Relaxed structures: Pm-3n W(100) on Pnma BaH2(100)

5 cells of W(100) on 4 of BaH2(100), with [02-1] along [021]; the film is strained by +3.6% and −1.7% in the plane and −0.3% along its normal. The learned potential PET-MAD placed the film on the substrate, for up to three pairs of terminations. DFT then relaxed up to 6 Å on each side of the interface, with the rest of the substrate held and the rest of the film rigid, and the same atoms of each slab alone.

The interface (Ba48H96W100), relaxed in r2SCAN+rVV10:
244
Lattice="8.2546 7.8268 0 -8.2546 7.8268 0 0 0 46.08" pbc="T T F"
H -5.154 5.334 6.999
H -1.026 5.334 6.999
H 3.101 5.334 6.999
H -1.026 13.16 6.999
H -5.153 8.444 7.338
H -1.026 8.444 7.338
H 3.101 8.444 7.338
H 7.229 8.444 7.338
Ba -3.088 6.835 7.932
Ba 1.039 6.835 7.932
Ba 5.166 6.835 7.932
Ba 1.039 14.662 7.932
Ba -1.028 3.038 8.272
Ba 3.1 3.038 8.272
Ba -1.028 10.865 8.272
Ba 3.099 10.865 8.272
H -3.095 4.38 8.917
H 1.033 4.38 8.917
H -3.095 12.206 8.917
H 1.033 12.206 8.917
H 1.034 1.414 9.575
H -3.093 9.241 9.575
H 1.034 9.241 9.575
H 5.162 9.241 9.575
H -5.159 6.381 10.052
H -1.032 6.381 10.052
H 3.096 6.381 10.052
H -1.032 14.208 10.052
H -1.03 3.36 10.854
H 3.097 3.36 10.854
H -1.03 11.187 10.854
H 3.097 11.187 10.854
Ba -3.093 4.818 11.488
Ba 1.035 4.818 11.488
Ba -3.093 12.645 11.488
Ba 1.035 12.645 11.488
Ba -5.158 8.7 11.57
Ba -1.031 8.7 11.57
Ba 3.097 8.7 11.57
Ba 7.224 8.7 11.57
H -7.223 7.278 12.249
H -3.096 7.278 12.249
H 1.032 7.278 12.249
H 5.159 7.278 12.249
H 1.032 2.487 13.032
H -3.096 10.314 13.032
H 1.032 10.314 13.032
H 5.159 10.314 13.032
H -5.159 5.339 13.429
H -1.032 5.339 13.429
H 3.095 5.339 13.429
H -1.032 13.166 13.429
H -5.159 8.376 14.213
H -1.032 8.376 14.213
H 3.096 8.376 14.213
H 7.223 8.376 14.213
Ba -7.223 6.934 14.85
Ba -3.095 6.934 14.85
Ba 1.032 6.934 14.85
Ba 5.159 6.934 14.85
Ba -1.032 3.02 14.985
Ba 3.095 3.02 14.985
Ba -1.032 10.847 14.985
Ba 3.095 10.847 14.985
H -3.096 4.462 15.622
H 1.032 4.462 15.622
H -3.095 12.289 15.622
H 1.032 12.289 15.622
H 1.032 1.426 16.405
H -3.096 9.253 16.405
H 1.032 9.253 16.405
H 5.159 9.253 16.405
H -5.159 6.401 16.803
H -1.032 6.401 16.803
H 3.096 6.401 16.803
H -1.032 14.228 16.803
H -1.032 3.365 17.586
H 3.096 3.365 17.586
H -1.032 11.191 17.586
H 3.095 11.191 17.586
Ba -3.096 4.806 18.223
Ba 1.032 4.806 18.223
Ba -3.095 12.633 18.223
Ba 1.032 12.633 18.223
Ba -5.159 8.72 18.358
Ba -1.032 8.72 18.358
Ba 3.096 8.72 18.358
Ba 7.223 8.72 18.358
H -7.223 7.278 18.995
H -3.096 7.278 18.995
H 1.032 7.278 18.995
H 5.159 7.278 18.995
H 1.032 2.487 19.778
H -3.096 10.314 19.778
H 1.032 10.314 19.778
H 5.159 10.314 19.778
H -5.159 5.339 20.176
H -1.032 5.339 20.176
H 3.095 5.339 20.176
H -1.032 13.166 20.176
H -5.159 8.376 20.959
H -1.032 8.376 20.959
H 3.096 8.376 20.959
H 7.223 8.376 20.959
Ba 5.137 6.907 21.542
Ba 3.075 3.053 21.645
Ba -7.225 6.926 21.64
Ba -3.06 6.896 21.592
Ba 1.027 6.984 21.621
Ba -1.039 3.055 21.672
Ba -1.033 10.855 21.698
Ba 3.128 10.84 21.814
H -3.115 12.272 22.235
H 1.007 4.524 22.255
H 1.049 12.263 22.295
H -3.059 4.45 22.416
H 1.04 1.841 23.152
H 5.105 9.098 23.23
H -3.046 9.229 23.151
H 1.066 9.195 23.347
H -1.235 14.155 23.464
H -4.888 6.274 23.571
H 3.05 6.348 23.64
H -0.99 6.491 23.759
H -1.125 3.36 24.24
H 3.125 3.351 24.201
H -1.025 11.296 24.238
H -7.203 7.314 24.261
H 3.116 11.116 24.436
Ba -5.145 8.649 24.824
Ba 7.312 8.686 24.82
Ba 1.024 4.586 24.899
Ba -3.123 12.639 24.869
Ba 1.03 12.729 24.909
Ba -3.068 4.828 25.184
Ba -1.155 8.968 25.24
Ba 3.205 8.559 25.256
H 5.488 7.293 26.116
H -3.413 10.279 26.13
H -3.057 7.421 26.232
H 2.775 5.807 26.694
H -7.162 8.812 26.74
H 0.805 10.236 26.717
H 4.441 10.437 26.716
W 5.992 7.244 27.902
W -3.821 10.409 27.908
W -3.468 7.6 28.007
W 1.068 8.867 28.014
W -0.138 1.406 28.126
W -0.576 4.134 28.07
W 3.933 5.303 28.15
W -5.54 5.694 28.078
W 1.502 6.134 28.102
W -5.928 8.428 28.148
W 5.652 10.023 28.108
W 3.205 10.825 28.137
W 0.663 11.543 28.127
W -0.936 6.852 28.184
W -1.792 12.363 28.169
W 1.94 3.358 28.993
W -3.059 4.933 29.014
W 3.548 8.087 29.023
W -1.458 9.604 29.043
W 0.183 14.318 28.979
W -0.978 2.983 30.499
W -0.165 5.308 30.513
W 2.734 5.713 30.483
W 5.625 6.108 30.496
W -5.122 6.873 30.509
W -2.242 7.275 30.485
W 0.669 7.67 30.517
W 6.426 8.452 30.48
W -7.183 8.839 30.481
W -4.284 9.227 30.477
W 1.473 10.009 30.487
W 4.376 10.411 30.486
W -3.485 11.571 30.508
W -0.591 11.972 30.505
W 2.308 12.378 30.516
W 1.908 3.362 31.631
W -3.042 4.925 31.646
W 3.554 8.06 31.627
W -1.409 9.619 31.648
W 0.237 14.324 31.638
W -0.16 1.413 32.967
W -0.578 4.144 32.968
W 3.961 5.309 32.969
W -5.531 5.709 32.968
W 1.491 6.109 32.967
W -0.992 6.875 32.969
W 6.025 7.275 32.968
W -3.462 7.675 32.967
W -5.945 8.44 32.969
W 1.073 8.84 32.968
W 5.612 10.005 32.969
W -3.88 10.405 32.968
W 3.142 10.805 32.967
W 0.659 11.571 32.969
W -1.811 12.371 32.967
W 1.899 3.362 34.2
W -3.054 4.928 34.2
W 3.55 8.058 34.2
W -1.403 9.624 34.2
W 0.248 14.32 34.2
W -0.976 2.974 35.488
W -0.177 5.311 35.487
W 2.727 5.71 35.456
W 5.628 6.105 35.488
W -5.13 6.877 35.487
W -2.226 7.276 35.456
W 0.675 7.67 35.488
W 6.426 8.442 35.487
W -7.179 8.841 35.456
W -4.278 9.236 35.488
W 1.474 10.008 35.487
W 4.377 10.406 35.456
W -3.479 11.573 35.487
W -0.575 11.972 35.456
W 2.326 12.366 35.488
W 1.899 3.36 36.73
W -3.054 4.926 36.73
W 3.55 8.056 36.73
W -1.403 9.622 36.73
W 0.248 14.318 36.73
W -0.166 1.404 37.886
W 3.98 5.318 37.885
W 1.484 6.1 37.886
W -0.973 6.883 37.885
W -3.468 7.665 37.886
W -5.926 8.449 37.885
W 5.631 10.014 37.885
W 3.135 10.796 37.886
W 0.678 11.579 37.885
W -1.817 12.361 37.886
W -0.572 4.146 38.137
W -5.525 5.711 38.137
W 6.032 7.277 38.137
W 1.079 8.842 38.137
W -3.874 10.407 38.137
W 1.902 3.358 39.094
W -3.051 4.924 39.094
W 3.553 8.055 39.094
W -1.4 9.62 39.094
W 0.251 14.316 39.094

The strained slab of Pm-3n W(100) alone (W100), relaxed in r2SCAN+rVV10:
100
Lattice="8.2546 7.8268 0 -8.2546 7.8268 0 0 0 25.6" pbc="T T F"
W -0.563 4.168 7.256
W -5.516 5.734 7.256
W 6.041 7.299 7.256
W 1.088 8.864 7.256
W -3.865 10.43 7.256
W -0.165 1.435 7.377
W 3.993 5.335 7.379
W 1.486 6.131 7.377
W -0.96 6.901 7.379
W -3.467 7.696 7.377
W -5.913 8.466 7.379
W 5.643 10.031 7.379
W 3.137 10.827 7.377
W 0.691 11.597 7.379
W -1.816 12.393 7.377
W 1.912 3.385 8.227
W -3.041 4.95 8.227
W 3.563 8.081 8.227
W -1.39 9.646 8.227
W 0.261 14.342 8.227
W 1.086 1.037 9.711
W -0.973 3.005 9.717
W -0.157 5.328 9.717
W 2.737 5.733 9.711
W 5.63 6.136 9.717
W -5.109 6.894 9.717
W -2.216 7.298 9.711
W 0.678 7.701 9.717
W 6.447 8.459 9.717
W -4.275 9.267 9.717
W 1.494 10.024 9.717
W 4.388 10.429 9.711
W -3.458 11.59 9.717
W -0.565 11.994 9.711
W 2.329 12.397 9.717
W 1.912 3.385 10.876
W -3.041 4.95 10.876
W 3.563 8.081 10.876
W -1.39 9.646 10.876
W 0.261 14.342 10.876
W -0.147 1.436 12.185
W -0.566 4.167 12.186
W 3.973 5.332 12.187
W -5.519 5.732 12.186
W 1.503 6.132 12.185
W -0.98 6.897 12.187
W 6.038 7.298 12.186
W -3.449 7.697 12.185
W -5.932 8.463 12.187
W 1.085 8.863 12.186
W 5.624 10.028 12.187
W -3.868 10.428 12.186
W 3.155 10.828 12.185
W 0.671 11.594 12.187
W -1.798 12.393 12.185
W 1.912 3.385 13.418
W -3.041 4.95 13.418
W 3.563 8.081 13.418
W -1.39 9.646 13.418
W 0.261 14.342 13.418
W 1.088 1.037 14.674
W -0.963 2.997 14.706
W -0.165 5.334 14.705
W 2.739 5.733 14.674
W 5.64 6.128 14.706
W -5.117 6.9 14.705
W -2.214 7.298 14.674
W 0.687 7.693 14.706
W 6.439 8.465 14.705
W -4.265 9.258 14.706
W 1.486 10.03 14.705
W 4.39 10.429 14.674
W -3.466 11.596 14.705
W -0.563 11.994 14.674
W 2.338 12.389 14.706
W 1.912 3.383 15.947
W -3.041 4.949 15.947
W 3.563 8.079 15.947
W -1.39 9.645 15.947
W 0.261 14.341 15.947
W -0.154 1.427 17.104
W 3.993 5.341 17.103
W 1.497 6.123 17.104
W -0.96 6.906 17.103
W -3.456 7.688 17.104
W -5.913 8.472 17.103
W 5.644 10.037 17.103
W 3.148 10.819 17.104
W 0.691 11.602 17.103
W -1.805 12.384 17.104
W -0.559 4.169 17.355
W -5.512 5.734 17.355
W 6.044 7.3 17.355
W 1.092 8.865 17.355
W -3.861 10.43 17.355
W 1.915 3.381 18.312
W -3.038 4.947 18.312
W 3.565 8.077 18.312
W -1.387 9.643 18.312
W 0.264 14.339 18.312

The interface (Ba48H96W100), relaxed in r2SCAN+rVV10:
244
Lattice="8.2546 7.8268 0 -8.2546 7.8268 0 0 0 44.8" pbc="T T F"
H -5.154 5.334 6.642
H -1.026 5.334 6.642
H 3.101 5.334 6.642
H -1.026 13.16 6.642
H -5.153 8.444 6.981
H -1.026 8.444 6.981
H 3.101 8.444 6.981
H 7.229 8.444 6.981
Ba -3.088 6.835 7.574
Ba 1.039 6.835 7.574
Ba 5.166 6.835 7.574
Ba 1.039 14.662 7.574
Ba -1.028 3.038 7.914
Ba 3.1 3.038 7.914
Ba -1.028 10.865 7.914
Ba 3.099 10.865 7.914
H -3.095 4.38 8.559
H 1.033 4.38 8.559
H -3.095 12.206 8.559
H 1.033 12.206 8.559
H 1.034 1.414 9.217
H -3.093 9.241 9.217
H 1.034 9.241 9.217
H 5.162 9.241 9.217
H -5.159 6.381 9.694
H -1.032 6.381 9.694
H 3.096 6.381 9.694
H -1.032 14.208 9.694
H -1.03 3.36 10.496
H 3.097 3.36 10.496
H -1.03 11.187 10.496
H 3.097 11.187 10.496
Ba -3.093 4.818 11.13
Ba 1.035 4.818 11.13
Ba -3.093 12.645 11.13
Ba 1.035 12.645 11.13
Ba -5.158 8.7 11.212
Ba -1.031 8.7 11.212
Ba 3.097 8.7 11.212
Ba 7.224 8.7 11.212
H -7.223 7.278 11.891
H -3.096 7.278 11.891
H 1.032 7.278 11.891
H 5.159 7.278 11.891
H 1.032 2.487 12.674
H -3.096 10.314 12.674
H 1.032 10.314 12.674
H 5.159 10.314 12.674
H -5.159 5.339 13.072
H -1.032 5.339 13.072
H 3.095 5.339 13.072
H -1.032 13.166 13.072
H -5.159 8.376 13.855
H -1.032 8.376 13.855
H 3.096 8.376 13.855
H 7.223 8.376 13.855
Ba -7.223 6.934 14.492
Ba -3.095 6.934 14.492
Ba 1.032 6.934 14.492
Ba 5.159 6.934 14.492
Ba -1.032 3.02 14.627
Ba 3.095 3.02 14.627
Ba -1.032 10.847 14.627
Ba 3.095 10.847 14.627
H -3.096 4.462 15.264
H 1.032 4.462 15.264
H -3.095 12.289 15.264
H 1.032 12.289 15.264
H 1.032 1.426 16.047
H -3.096 9.253 16.047
H 1.032 9.253 16.047
H 5.159 9.253 16.047
H -5.159 6.401 16.445
H -1.032 6.401 16.445
H 3.096 6.401 16.445
H -1.032 14.228 16.445
H -1.032 3.365 17.228
H 3.096 3.365 17.228
H -1.032 11.191 17.228
H 3.095 11.191 17.228
Ba -3.096 4.806 17.865
Ba 1.032 4.806 17.865
Ba -3.095 12.633 17.865
Ba 1.032 12.633 17.865
Ba -5.159 8.72 18
Ba -1.032 8.72 18
Ba 3.096 8.72 18
Ba 7.223 8.72 18
H -7.223 7.278 18.637
H -3.096 7.278 18.637
H 1.032 7.278 18.637
H 5.159 7.278 18.637
H 1.032 2.487 19.421
H -3.096 10.314 19.421
H 1.032 10.314 19.421
H 5.159 10.314 19.421
H -5.159 5.339 19.818
H -1.032 5.339 19.818
H 3.095 5.339 19.818
H -1.032 13.166 19.818
H -5.159 8.376 20.602
H -1.032 8.376 20.602
H 3.096 8.376 20.602
H 7.223 8.376 20.602
Ba 0.994 14.687 21.172
Ba -3.101 6.91 21.259
Ba 1.046 6.959 21.283
Ba 5.182 6.995 21.289
Ba -1.108 10.85 21.257
Ba 3.097 10.888 21.346
Ba -0.974 3.015 21.413
Ba 3.042 3.058 21.357
H 0.967 12.214 21.803
H -3.154 12.347 21.874
H -3.029 4.409 21.965
H 1.024 4.503 22.155
H -3.235 9.506 22.664
H 0.922 1.313 22.767
H 0.996 9.435 22.891
H -5.388 6.084 23.007
H 5.504 9.344 23.048
H -0.863 6.326 23.241
H -0.925 14.101 23.247
H 3.162 6.585 23.296
H -3.242 7.251 23.838
H -1.216 11.085 23.796
H 3.178 11.199 23.896
H 2.874 3.321 24.004
Ba -5.255 8.466 24.375
Ba 0.904 12.216 24.42
Ba -3.155 12.466 24.526
Ba -3.195 4.942 24.578
Ba -1.406 8.686 24.558
Ba 1.25 5.235 24.925
Ba 3.314 8.901 24.935
Ba -0.657 0.663 24.972
H -0.783 3.648 25.299
H 5.316 7.239 25.299
H 0.954 7.865 25.498
H -6.727 6.596 25.606
H -3.566 10.025 25.564
H 1.017 10.261 26.331
H -2.222 2.271 26.414
H 1.817 2.993 26.88
W -1.362 3.837 27.123
W -4.551 10.228 27.108
W 2.145 13.468 27.113
W 5.403 6.919 27.172
W 0.475 8.609 27.159
W 1.261 10.985 28.091
W 4.524 4.682 28.195
W -0.433 6.248 28.168
W -5.327 7.868 28.176
W 6.144 9.353 28.153
W 0.85 1.948 28.303
W -3.303 5.879 28.267
W 2.497 6.66 28.322
W -2.406 8.216 28.318
W -1.635 10.569 28.339
W 4.119 11.378 28.315
W -0.843 12.934 28.284
W 1.633 4.326 28.356
W 3.3 9.003 28.411
W -0.015 15.263 28.379
W 2.065 13.308 29.539
W -1.228 3.895 29.556
W 5.374 7.044 29.598
W 0.434 8.617 29.574
W -4.513 10.172 29.566
W -1.63 6.65 30.741
W -4.13 7.433 30.748
W 0.02 11.362 30.743
W -0.82 1.172 30.762
W 1.249 3.125 30.784
W -3.704 4.699 30.765
W 3.318 5.088 30.772
W 0.826 5.865 30.776
W 2.895 7.827 30.8
W -6.582 8.221 30.773
W -2.039 9.39 30.788
W 4.974 9.796 30.778
W 2.476 10.58 30.767
W -2.468 12.128 30.773
W -0.403 14.083 30.789
W -1.221 3.918 32.059
W 5.377 7.048 32.07
W 0.426 8.616 32.063
W -4.525 10.175 32.06
W 2.077 13.314 32.053
W 0.851 1.958 33.282
W 1.653 4.314 33.284
W 4.556 4.702 33.285
W -3.3 5.88 33.284
W -0.396 6.268 33.285
W 2.502 6.654 33.282
W -5.349 7.833 33.285
W -2.451 8.219 33.282
W 3.304 9.01 33.284
W 6.207 9.398 33.285
W -1.649 10.576 33.284
W 1.255 10.964 33.285
W 4.153 11.35 33.282
W -0.8 12.915 33.282
W 0.002 15.272 33.284
W -1.223 3.919 34.589
W 5.38 7.049 34.589
W 0.428 8.615 34.589
W -4.525 10.18 34.589
W 2.079 13.311 34.589
W -0.818 1.179 35.747
W 1.257 3.138 35.746
W -3.696 4.703 35.746
W 3.333 5.094 35.746
W 0.833 5.875 35.747
W -1.619 6.659 35.746
W -4.12 7.44 35.747
W 2.908 7.834 35.746
W -6.572 8.225 35.746
W -2.045 9.399 35.746
W 4.984 9.79 35.746
W 2.484 10.571 35.747
W 0.032 11.355 35.746
W -2.469 12.136 35.747
W -0.394 14.095 35.746
W -1.221 3.917 37.224
W 5.383 7.048 37.224
W 0.43 8.613 37.224
W -4.523 10.178 37.224
W 2.081 13.309 37.224
W 0.858 1.955 38.061
W 1.654 4.316 38.061
W -3.299 5.882 38.061
W 2.509 6.651 38.061
W -2.444 8.217 38.061
W 3.305 9.012 38.061
W -1.648 10.578 38.061
W 4.16 11.347 38.061
W -0.793 12.913 38.061
W 0.003 15.274 38.061
W 4.559 4.709 38.177
W -0.394 6.274 38.177
W -5.346 7.84 38.177
W 6.21 9.405 38.177
W 1.257 10.971 38.177

The strained slab of Pm-3n W(100) alone (W100), relaxed in r2SCAN+rVV10:
100
Lattice="8.2546 7.8268 0 -8.2546 7.8268 0 0 0 25.6" pbc="T T F"
W -1.291 3.956 7.293
W 5.313 7.086 7.293
W 0.361 8.652 7.293
W -4.592 10.217 7.293
W 2.011 13.348 7.293
W 4.488 4.738 8.316
W -0.465 6.303 8.316
W -5.418 7.868 8.316
W 6.139 9.434 8.316
W 1.186 10.999 8.316
W 0.778 2.002 8.45
W 1.596 4.343 8.45
W -3.357 5.908 8.45
W 2.429 6.698 8.45
W -2.524 8.263 8.45
W 3.247 9.039 8.45
W -1.706 10.604 8.45
W 4.08 11.394 8.45
W -0.873 12.959 8.45
W -0.055 15.3 8.45
W -1.29 3.955 9.673
W 5.314 7.085 9.673
W 0.361 8.651 9.673
W -4.592 10.216 9.673
W 2.012 13.347 9.673
W -0.881 1.213 10.882
W 1.187 3.172 10.924
W -3.766 4.738 10.924
W 3.254 5.131 10.882
W 0.77 5.909 10.882
W -1.698 6.697 10.882
W -4.182 7.474 10.882
W 2.838 7.868 10.924
W -6.651 8.262 10.882
W -2.115 9.434 10.924
W 4.905 9.827 10.882
W 2.421 10.605 10.882
W -0.047 11.393 10.882
W -2.532 12.17 10.882
W -0.464 14.13 10.924
W -1.289 3.955 12.198
W 5.315 7.086 12.198
W 0.362 8.651 12.198
W -4.591 10.216 12.198
W 2.013 13.347 12.198
W 0.785 1.993 13.407
W 1.587 4.349 13.41
W 4.49 4.737 13.41
W -3.366 5.915 13.41
W -0.463 6.303 13.41
W 2.436 6.689 13.407
W -5.416 7.868 13.41
W -2.517 8.254 13.407
W 3.238 9.045 13.41
W 6.141 9.433 13.41
W -1.715 10.611 13.41
W 1.188 10.999 13.41
W 4.087 11.385 13.407
W -0.866 12.95 13.407
W -0.064 15.307 13.41
W -1.29 3.954 14.714
W 5.314 7.084 14.714
W 0.361 8.65 14.714
W -4.592 10.215 14.714
W 2.012 13.346 14.714
W -0.884 1.214 15.872
W 1.191 3.173 15.872
W -3.762 4.738 15.872
W 3.267 5.129 15.871
W 0.766 5.91 15.872
W -1.686 6.694 15.871
W -4.186 7.475 15.872
W 2.841 7.869 15.872
W -6.639 8.259 15.871
W -2.111 9.434 15.872
W 4.918 9.825 15.871
W 2.417 10.606 15.872
W -0.035 11.39 15.871
W -2.535 12.171 15.872
W -0.46 14.13 15.872
W -1.287 3.952 17.349
W 5.316 7.083 17.349
W 0.364 8.648 17.349
W -4.589 10.213 17.349
W 2.015 13.344 17.349
W 0.791 1.99 18.187
W 1.588 4.351 18.186
W -3.365 5.917 18.186
W 2.442 6.686 18.187
W -2.511 8.252 18.187
W 3.239 9.047 18.186
W -1.714 10.613 18.186
W 4.093 11.382 18.187
W -0.86 12.948 18.187
W -0.063 15.309 18.186
W 4.493 4.744 18.302
W -0.46 6.309 18.302
W -5.413 7.875 18.302
W 6.144 9.44 18.302
W 1.191 11.005 18.302
